Relaxed structures from a DFT study of interstitial O in amorphous In2O3

They can include metastable forms and reference structures, such as a clean host or a free molecule. Learned potentials proposed many of the starting structures, and made any amorphous part.

A periodic cell (72 In and 109 O atoms, charge -1, net moment 1 μB), relaxed in HSE06:
181
Lattice="13.4625 0 0 0 13.4625 0 0 0 13.4625" pbc="T T T"
In 5.4 3.204 0.083
O 11.832 6.835 0.111
O 6.845 9.402 0.08
O 12.577 9.588 0.068
In 0.785 2.922 0.208
In 7.077 13.458 0.316
O 1.194 7.161 0.421
In 4.956 10.24 0.463
In 5.48 6.643 0.628
In 12.387 0.208 0.723
O 9.693 4.486 0.653
O 12.588 4.188 0.759
O 2.531 10.318 0.906
In 8.438 10.499 0.882
O 5.305 12.21 1.004
O 5.449 1.334 1.057
O 10.884 1.63 1.077
O 0.18 11.99 1.133
In 10.997 8.374 1.189
O 8.264 1.448 1.386
O 6.763 4.092 1.38
O 3.517 6.205 1.449
O 2.54 3.249 1.462
In 8.252 5.766 1.511
O 2.919 0.176 1.598
In 2.734 8.258 1.595
In 13.074 6.039 1.679
O 0.107 1.789 1.867
O 8.18 12.308 1.875
O 9.589 7.21 2.312
In 1.964 11.826 2.314
O 4.664 9.269 2.432
O 10.478 10.006 2.406
In 11.765 2.852 2.523
O 6.373 6.499 2.543
In 9.629 0.247 2.614
In 12.258 10.975 2.606
In 4.757 0.064 2.709
O 12.568 7.812 2.664
O 11.631 13.014 2.721
In 7.821 2.879 2.756
In 2.89 4.775 2.825
In 1.987 1.688 2.857
O 7.774 9.783 2.901
O 1.019 5.607 3.083
In 6.261 8.356 3.389
O 0.628 10.319 3.444
O 11.915 4.748 3.474
O 8.371 4.828 3.521
O 9.764 2.167 3.618
O 2.376 8.311 3.626
O 3.577 11.729 3.692
O 1.247 13.326 3.7
In 7.355 11.632 3.847
In 9.406 8.631 3.9
O 6.322 13.434 4.006
O 6.321 2.922 4.117
In 0.439 7.918 4.19
O 3.615 1.188 4.289
O 1.948 3.348 4.294
O 4.29 5.181 4.275
In 10.144 5.395 4.338
In 6.39 5.046 4.387
O 9.05 12.661 4.443
O 12.43 2.172 4.477
In 3.794 9.746 4.468
In 12.888 0.076 4.561
In 0.205 4.445 4.734
O 7.663 7.79 4.843
O 12.415 11.372 4.789
O 10.553 7.191 5.083
O 5.979 10.599 5.147
O 4.867 8.016 5.163
In 2.775 12.899 5.234
In 6.568 1.413 5.502
In 10.557 2.073 5.65
O 1.143 6.361 5.55
O 9.966 9.787 5.579
In 3.424 6.447 5.701
In 10.369 11.752 5.693
In 3.31 2.826 5.804
O 11.411 0.094 6
O 13.059 8.693 5.977
O 2.427 10.252 6.022
O 10.209 4.165 6.081
O 0.974 12.7 6.305
O 8.446 1.913 6.393
O 6.826 4.672 6.422
In 6.704 8.792 6.367
In 0.315 10.667 6.364
O 13.188 4.01 6.682
In 11.053 8.363 6.665
O 5.075 2.232 6.793
O 3.632 4.649 6.888
O 3.904 12.76 6.979
O 2.034 1.745 7.068
O 6.674 0.002 7.157
In 5.817 11.535 7.169
In 0.635 7.206 7.422
O 2.9 7.403 7.443
In 8.415 3.789 7.494
O 7.598 10.436 7.473
In 11.535 4.806 7.652
O 5.044 9.665 7.676
O 10.84 1.809 7.831
O 9.815 12.272 7.757
In 5.363 4.111 7.926
In 2.989 9.514 7.937
O 12.018 6.83 7.951
O 7.027 7.578 8.01
In 8.555 0.481 8.053
In 0.536 2.716 8.121
O 12.672 11.355 8.095
In 1.885 13.254 8.102
In 11.704 13.274 8.154
In 4.92 0.644 8.291
O 0.942 9.077 8.313
O 10.141 8.721 8.477
O 9.699 5.029 8.641
O 0.097 0.662 8.934
O 1.126 5.823 8.883
In 9.072 10.471 8.911
O 7 4.716 9.135
O 2.193 11.318 9.127
O 8.5 2.293 9.209
In 8.203 6.452 9.245
O 12.374 3.683 9.3
In 3.063 6.364 9.313
O 5.321 12.141 9.326
In 5.971 8.726 9.387
O 5.399 2.258 9.507
O 3.186 0.562 9.605
O 3.936 8.364 9.679
In 0.214 10.365 9.735
In 10.555 2.606 9.805
O 1.594 3.142 9.842
O 4.267 4.733 9.778
In 11.2 7.497 9.878
O 7.946 13.144 9.959
O 11.098 0.55 10.27
In 3.465 2.604 10.424
O 7.437 9.818 10.406
In 0.387 4.775 10.474
O 10.151 11.145 10.537
In 3.575 12.064 10.524
O 6.562 7.108 10.724
In 7.048 1.643 10.752
O 9.38 7.151 10.823
O 12.305 8.999 10.785
In 13.068 0.304 10.947
In 6.005 5.093 11.021
In 6.611 11.718 11.012
O 12.403 6.155 11.148
O 2.39 6.83 11.29
O 13.251 11.734 11.291
In 9.577 12.942 11.472
In 3.318 8.753 11.582
O 1.396 9.496 11.608
O 10.566 3.381 11.713
O 4.622 10.55 11.692
O 5.771 0.086 11.907
O 6.717 3.358 11.909
In 7.955 8.257 12.072
In 11.305 10.507 12.132
O 8.515 1.147 12.211
O 2.543 12.575 12.242
O 1.273 4.379 12.332
In 13.397 7.937 12.35
O 3.771 2.282 12.416
O 7.993 11.889 12.63
O 0.015 1.246 12.65
In 11.228 5.05 12.722
O 4.715 5.149 12.759
In 1.103 11.112 12.908
In 2.651 5.73 13.004
O 11.046 12.469 12.983
O 9.68 9.28 13.126
In 3.983 0.317 13.196
In 9.415 2.581 13.343
O 7.387 6.608 13.282
O 4.188 8.228 13.384

A periodic cell (72 In and 109 O atoms, charge -2), relaxed in r2SCAN:
181
Lattice="13.4625 0 0 0 13.4625 0 0 0 13.4625" pbc="T T T"
O 12.629 9.563 0.033
In 5.343 3.191 0.112
O 11.838 6.824 0.117
O 6.829 9.341 0.109
In 0.847 2.898 0.223
In 7.066 13.445 0.326
O 1.215 7.181 0.44
In 4.913 10.205 0.424
In 5.494 6.629 0.613
O 12.591 4.141 0.726
O 9.724 4.455 0.724
In 12.415 0.171 0.756
O 2.613 10.258 0.84
In 8.431 10.491 0.874
O 5.33 12.165 1.002
O 5.429 1.304 1.068
O 10.874 1.583 1.071
O 0.201 11.97 1.131
In 11.052 8.39 1.214
O 8.243 1.447 1.403
O 6.732 4.092 1.385
O 2.658 3.122 1.452
In 8.26 5.755 1.514
O 3.546 6.178 1.463
O 2.898 0.087 1.609
In 13.067 6 1.691
In 2.744 8.226 1.669
O 0.126 1.779 1.881
O 8.205 12.306 1.874
O 9.616 7.185 2.333
In 1.956 11.687 2.34
O 4.652 9.233 2.417
In 11.757 2.869 2.481
O 6.386 6.5 2.531
O 10.537 10.006 2.464
In 9.661 0.25 2.61
In 4.739 0.009 2.723
O 12.547 7.755 2.686
In 7.796 2.877 2.777
In 2.956 4.677 2.794
In 12.362 10.938 2.78
O 11.667 12.997 2.761
In 1.993 1.61 2.889
O 7.794 9.79 2.896
O 1.063 5.441 2.977
O 0.754 10.138 3.26
O 11.904 4.778 3.419
In 6.294 8.361 3.372
O 8.361 4.827 3.525
O 9.771 2.192 3.604
O 3.628 11.694 3.684
O 1.228 13.239 3.719
O 2.548 8.054 3.793
In 7.377 11.651 3.846
In 9.443 8.662 3.904
O 6.35 -0.001 3.981
O 6.283 2.959 4.134
In 0.471 8.12 4.138
O 3.619 1.131 4.325
O 1.96 3.302 4.301
O 4.291 5.135 4.296
In 10.147 5.468 4.28
In 6.401 5.105 4.406
O 12.45 2.221 4.454
In 3.844 9.732 4.489
O 9.049 12.71 4.46
In 12.878 0.1 4.606
In 0.2 4.441 4.69
O 7.704 7.751 4.826
O 12.315 11.404 4.914
O 10.592 7.236 5.082
O 5.997 10.607 5.141
O 4.96 8.018 5.168
In 2.752 12.814 5.248
In 6.554 1.433 5.495
O 1.021 6.376 5.458
In 3.327 6.541 5.529
In 10.561 2.145 5.636
O 9.851 9.811 5.646
In 10.357 11.785 5.723
In 3.318 2.874 5.815
O 11.376 0.19 6.03
O 13.019 8.75 5.964
O 2.429 10.358 5.983
O 10.189 4.236 6.059
O 0.928 12.754 6.342
O 8.442 1.942 6.389
O 6.844 4.727 6.434
In 6.749 8.79 6.353
In 0.265 10.712 6.402
O 13.171 3.996 6.653
In 11.015 8.404 6.688
O 5.08 2.287 6.807
O 3.599 4.756 6.912
O 3.896 12.773 6.997
O 6.661 0.022 7.147
O 2.067 1.794 7.12
In 5.8 11.548 7.169
In 0.591 7.236 7.343
O 2.828 7.469 7.318
In 8.423 3.809 7.503
O 7.575 10.445 7.496
In 11.547 4.821 7.639
O 5.021 9.673 7.662
O 10.848 1.921 7.841
O 9.804 12.3 7.779
In 5.364 4.186 7.912
O 11.995 6.863 7.945
In 2.96 9.547 7.911
O 6.997 7.563 8.002
In 8.538 0.505 8.055
In 0.537 2.771 8.138
O 12.618 11.394 8.136
In 1.88 13.304 8.122
In 11.692 13.344 8.164
In 4.911 0.677 8.291
O 0.901 9.125 8.261
O 10.034 8.663 8.505
O 9.73 5.016 8.691
O 1.093 5.801 8.774
In 9.061 10.49 8.924
O 0.091 0.711 8.955
O 7.025 4.735 9.146
O 2.179 11.335 9.114
O 8.479 2.3 9.226
In 3.047 6.322 9.156
In 8.227 6.487 9.241
O 12.399 3.742 9.335
O 5.323 12.147 9.313
In 5.949 8.737 9.381
O 5.411 2.279 9.518
O 3.19 0.576 9.636
O 3.905 8.298 9.618
In 0.199 10.381 9.738
In 10.549 2.677 9.807
O 4.281 4.753 9.778
O 1.617 3.188 9.858
In 11.194 7.482 9.884
O 7.943 13.127 9.96
O 11.078 0.587 10.274
In 3.482 2.631 10.432
O 7.45 9.805 10.409
In 0.454 4.844 10.49
O 10.165 11.146 10.538
In 3.576 12.057 10.522
O 6.558 7.13 10.724
In 7.034 1.633 10.767
O 12.293 9.002 10.762
O 9.395 7.103 10.877
In 13.054 0.314 10.965
In 6.037 5.096 11.037
In 6.603 11.703 11.008
O 12.421 6.171 11.153
O 2.269 6.779 11.204
O 13.23 11.735 11.308
In 3.295 8.691 11.531
In 9.581 12.942 11.476
O 1.397 9.491 11.55
O 4.636 10.491 11.633
O 10.506 3.397 11.729
O 5.743 0.062 11.902
O 6.713 3.342 11.948
In 7.962 8.242 12.078
In 11.32 10.506 12.14
O 8.487 1.118 12.237
O 2.532 12.536 12.241
In 13.42 7.907 12.317
O 3.737 2.262 12.427
O 1.3 4.384 12.365
O 7.986 11.858 12.631
O 0.033 1.236 12.673
In 11.224 5.045 12.727
O 4.701 5.141 12.736
In 1.089 11.063 12.921
In 2.66 5.782 12.991
O 11.035 12.465 12.997
O 9.697 9.268 13.146
In 3.952 0.29 13.213
O 7.404 6.541 13.242
O 4.164 8.154 13.333
In 9.381 2.572 13.364

A periodic cell (72 In and 109 O atoms, charge -2), relaxed in HSE06:
181
Lattice="13.4625 0 0 0 13.4625 0 0 0 13.4625" pbc="T T T"
O 12.577 9.555 0.04
In 5.388 3.189 0.075
O 11.836 6.817 0.139
O 6.825 9.398 0.059
In 0.805 2.905 0.225
In 7.07 13.453 0.334
O 1.213 7.176 0.431
In 4.918 10.221 0.446
In 5.49 6.607 0.609
O 9.696 4.464 0.668
In 12.421 0.169 0.764
O 12.585 4.154 0.761
O 2.614 10.27 0.856
In 8.407 10.498 0.869
O 5.34 12.177 1.021
O 5.433 1.317 1.063
O 10.894 1.588 1.103
O 0.211 11.972 1.109
In 11.04 8.39 1.219
O 8.265 1.445 1.39
O 6.74 4.095 1.373
O 3.535 6.16 1.435
O 2.593 3.135 1.459
In 8.267 5.769 1.505
O 2.908 0.092 1.617
In 2.76 8.223 1.642
In 13.077 6.011 1.702
O 0.118 1.77 1.881
O 8.214 12.308 1.874
O 9.604 7.203 2.321
In 1.936 11.695 2.348
O 4.663 9.244 2.426
In 11.781 2.843 2.53
O 6.391 6.505 2.523
O 10.545 9.986 2.485
In 9.658 0.244 2.626
In 4.734 0.008 2.722
In 7.82 2.883 2.749
O 12.553 7.746 2.702
In 2.938 4.683 2.789
In 12.338 10.937 2.805
O 11.658 12.978 2.754
In 1.979 1.61 2.882
O 7.775 9.795 2.884
O 1.059 5.454 2.993
O 0.723 10.17 3.27
In 6.281 8.354 3.377
O 11.913 4.744 3.47
O 8.371 4.83 3.509
O 9.761 2.174 3.618
O 2.53 8.088 3.74
O 3.599 11.69 3.695
O 1.216 13.25 3.723
In 7.369 11.644 3.843
In 9.424 8.656 3.9
O 6.328 13.444 3.992
O 6.322 2.93 4.114
In 0.482 8.149 4.132
O 4.303 5.205 4.229
O 3.596 1.128 4.32
O 1.953 3.306 4.301
In 10.149 5.434 4.304
In 6.389 5.06 4.37
O 12.429 2.165 4.476
In 3.822 9.726 4.477
O 9.045 12.684 4.457
In 12.869 0.073 4.62
In 0.232 4.488 4.719
O 7.683 7.799 4.829
O 12.306 11.407 4.938
O 10.536 7.215 5.089
O 4.933 8.039 5.173
O 6.007 10.62 5.158
In 2.751 12.819 5.247
In 6.558 1.422 5.493
O 1.063 6.409 5.47
In 3.348 6.526 5.55
In 10.561 2.122 5.65
O 9.877 9.805 5.625
In 10.342 11.777 5.735
In 3.277 2.816 5.824
O 11.364 0.168 6.044
O 13.028 8.744 5.965
O 2.418 10.307 5.991
O 10.186 4.21 6.065
O 0.948 12.728 6.34
O 8.443 1.915 6.409
O 6.839 4.691 6.399
In 6.739 8.81 6.358
In 0.266 10.703 6.412
O 13.193 4.028 6.668
In 11.027 8.392 6.661
O 5.066 2.258 6.793
O 3.61 4.703 6.82
O 3.891 12.762 6.992
O 6.648 0.014 7.148
O 2.02 1.77 7.124
In 5.799 11.542 7.177
In 0.603 7.233 7.356
O 2.863 7.437 7.353
In 8.413 3.793 7.492
O 7.579 10.454 7.509
In 11.536 4.806 7.64
O 5.03 9.67 7.673
O 10.929 1.956 7.833
O 9.802 12.309 7.791
In 5.344 4.173 7.861
O 11.993 6.844 7.934
In 2.972 9.528 7.907
O 7.047 7.593 8.006
In 8.506 0.477 8.066
In 0.505 2.748 8.149
O 12.657 11.415 8.15
In 1.855 13.283 8.132
In 11.694 13.347 8.162
In 4.898 0.66 8.286
O 0.915 9.118 8.264
O 10.138 8.741 8.488
O 9.707 5.003 8.669
O 1.098 5.875 8.842
In 9.066 10.48 8.928
O 0.085 0.699 8.988
O 6.998 4.716 9.1
O 2.19 11.323 9.12
O 8.501 2.282 9.212
In 3.049 6.366 9.221
In 8.207 6.45 9.246
O 12.399 3.753 9.335
O 5.32 12.151 9.327
In 5.962 8.724 9.377
O 5.396 2.249 9.518
O 3.178 0.564 9.617
O 3.921 8.338 9.646
O 4.274 4.757 9.714
In 0.213 10.371 9.74
In 10.554 2.667 9.8
O 1.633 3.22 9.823
In 11.208 7.506 9.87
O 7.922 13.136 9.972
O 11.06 0.579 10.251
In 3.466 2.601 10.417
O 7.428 9.809 10.414
In 0.43 4.838 10.483
In 3.575 12.055 10.517
O 10.136 11.143 10.558
O 6.563 7.096 10.709
In 7.035 1.632 10.761
O 9.385 7.159 10.817
O 12.306 9.009 10.77
In 12.998 0.283 10.991
In 5.988 5.079 10.985
In 6.595 11.706 11.026
O 12.416 6.185 11.166
O 2.363 6.79 11.241
O 13.263 11.723 11.304
In 9.565 12.948 11.469
In 3.311 8.711 11.564
O 1.403 9.484 11.591
O 10.568 3.383 11.726
O 4.621 10.518 11.661
O 5.761 0.07 11.925
O 6.702 3.356 11.896
In 7.957 8.255 12.07
In 11.316 10.515 12.14
O 8.508 1.148 12.217
O 2.563 12.556 12.241
O 3.768 2.266 12.407
O 1.27 4.385 12.359
In 13.394 7.928 12.351
O 7.99 11.891 12.634
O 0.015 1.24 12.668
In 11.242 5.04 12.742
O 4.709 5.133 12.723
In 1.131 11.094 12.912
O 11.084 12.507 12.929
In 2.652 5.752 12.993
In 3.966 0.308 13.218
O 9.683 9.287 13.156
O 7.404 6.6 13.271
In 9.442 2.554 13.359
O 4.189 8.172 13.358

A periodic cell (72 In and 108 O atoms), relaxed in r2SCAN:
180
Lattice="13.4625 0 0 0 13.4625 0 0 0 13.4625" pbc="T T T"
In 5.372 3.22 0.09
O 11.881 6.813 0.08
O 6.883 9.36 0.098
In 0.813 2.925 0.197
O 12.533 9.609 0.205
In 7.068 13.454 0.323
O 1.227 7.179 0.441
In 4.993 10.244 0.477
In 5.513 6.656 0.615
In 12.399 0.221 0.71
O 9.75 4.46 0.684
O 12.617 4.179 0.77
O 2.571 10.333 0.917
In 8.504 10.484 0.88
O 0.243 12.054 1.039
O 5.412 1.341 1.058
O 10.872 1.578 1.14
O 5.356 12.199 1.055
In 10.901 8.248 1.155
O 8.251 1.427 1.387
O 2.586 3.193 1.426
O 6.746 4.07 1.399
O 3.564 6.204 1.442
In 8.249 5.684 1.524
O 2.843 0.122 1.59
In 2.781 8.258 1.619
In 13.085 6.046 1.711
O 0.083 1.784 1.871
O 8.2 12.3 1.866
In 12.277 10.789 2.129
O 10.372 9.965 2.27
O 9.613 7.09 2.394
O 4.713 9.264 2.433
In 1.852 11.723 2.432
In 9.653 0.199 2.625
In 11.767 2.853 2.555
O 6.39 6.466 2.552
In 4.669 0.059 2.697
O 12.515 7.838 2.656
O 11.627 12.797 2.73
In 7.777 2.821 2.781
In 2.948 4.725 2.781
In 1.943 1.671 2.867
O 7.78 9.784 2.907
O 1.117 5.637 3.003
In 6.316 8.33 3.379
O 8.374 4.769 3.54
O 11.962 4.753 3.484
O 0.342 10.495 3.504
O 9.71 2.121 3.623
O 2.422 8.382 3.651
O 3.538 11.741 3.719
In 7.231 11.655 3.724
O 1.191 13.33 3.751
In 9.479 8.665 3.891
O 6.221 13.442 4.002
O 6.258 2.922 4.127
In 0.416 8.332 4.106
O 3.577 1.212 4.274
O 1.914 3.371 4.272
O 4.279 5.125 4.299
In 10.15 5.444 4.292
In 6.39 5.051 4.379
O 12.296 1.986 4.497
In 3.876 9.773 4.479
O 8.84 12.752 4.496
In 12.772 13.405 4.487
In 0.302 4.674 4.715
O 7.756 7.803 4.841
O 10.6 7.204 5.122
O 5.932 10.598 5.117
O 4.938 7.985 5.163
In 2.733 12.944 5.255
O 10.353 9.883 5.38
In 6.578 1.403 5.489
O 1.166 6.522 5.479
In 10.497 2.033 5.633
In 3.334 2.87 5.749
In 3.415 6.482 5.654
O 11.395 13.027 5.936
O 13.084 8.809 6.001
In 9.686 11.68 5.983
O 10.214 4.165 6.053
O 2.534 10.224 6.079
In 6.74 8.783 6.34
O 0.909 12.594 6.331
O 8.423 1.973 6.407
O 6.814 4.75 6.424
O 13.225 4.057 6.605
In 11.09 8.416 6.681
In 0.48 10.58 6.653
O 5.082 2.252 6.78
O 3.59 4.671 6.907
O 2.038 1.682 6.962
O 3.928 12.768 6.965
O 7.884 10.569 7.139
In 5.886 11.57 7.102
O 6.739 0.02 7.155
In 0.683 7.228 7.392
O 2.958 7.415 7.445
In 8.427 3.871 7.47
In 11.563 4.862 7.571
O 10.812 1.616 7.737
O 5.208 9.691 7.696
In 5.361 4.133 7.915
O 12.073 6.879 7.939
In 0.555 2.703 8.012
O 7.158 7.694 8.037
In 3.12 9.507 7.972
O 9.778 12.301 7.983
In 8.6 0.587 8.116
In 11.761 13.151 8.075
In 1.924 13.257 8.098
O 12.68 11.252 8.238
In 4.965 0.672 8.271
O 1.014 9.093 8.335
O 10.145 8.717 8.495
O 9.754 5.093 8.613
O 1.131 5.806 8.843
O 0.11 0.645 8.872
In 9.07 10.449 8.97
O 7.018 4.774 9.123
O 2.247 11.316 9.132
O 8.558 2.394 9.236
O 12.367 3.645 9.19
In 8.269 6.481 9.246
In 3.064 6.348 9.301
O 5.391 12.144 9.273
In 5.997 8.71 9.438
O 5.447 2.296 9.495
O 3.231 0.595 9.577
O 3.961 8.37 9.677
In 10.615 2.577 9.784
O 1.582 3.101 9.776
O 4.28 4.733 9.794
In 0.288 10.335 9.845
In 11.243 7.472 9.886
O 7.944 13.213 9.992
O 11.126 0.544 10.285
O 7.476 9.872 10.347
In 3.479 2.64 10.398
In 0.385 4.728 10.425
In 3.663 12.107 10.495
O 10.176 11.138 10.581
In 7.066 1.666 10.773
O 6.593 7.133 10.751
In 13.122 0.327 10.903
O 9.428 7.13 10.857
O 12.339 8.968 10.863
In 6.051 5.095 11.027
In 6.636 11.749 11.016
O 12.417 6.103 11.117
O 2.358 6.867 11.277
O 13.258 11.751 11.348
In 9.61 12.947 11.497
In 3.344 8.764 11.589
O 1.42 9.528 11.641
O 10.617 3.323 11.723
O 4.657 10.558 11.68
O 5.736 0.085 11.903
O 6.757 3.368 11.946
In 7.997 8.221 12.096
O 8.518 1.131 12.237
In 11.335 10.502 12.156
O 2.569 12.668 12.154
O 1.3 4.373 12.289
O 3.754 2.324 12.398
In 13.447 7.924 12.381
O 0.018 1.267 12.631
O 8.004 11.871 12.637
In 11.272 5.007 12.707
O 4.728 5.17 12.732
In 1.25 11.215 12.885
In 2.663 5.74 12.989
O 9.696 9.215 13.07
O 11.005 12.418 13.091
In 3.95 0.369 13.21
O 7.427 6.545 13.274
In 9.421 2.564 13.366
O 4.219 8.236 13.381
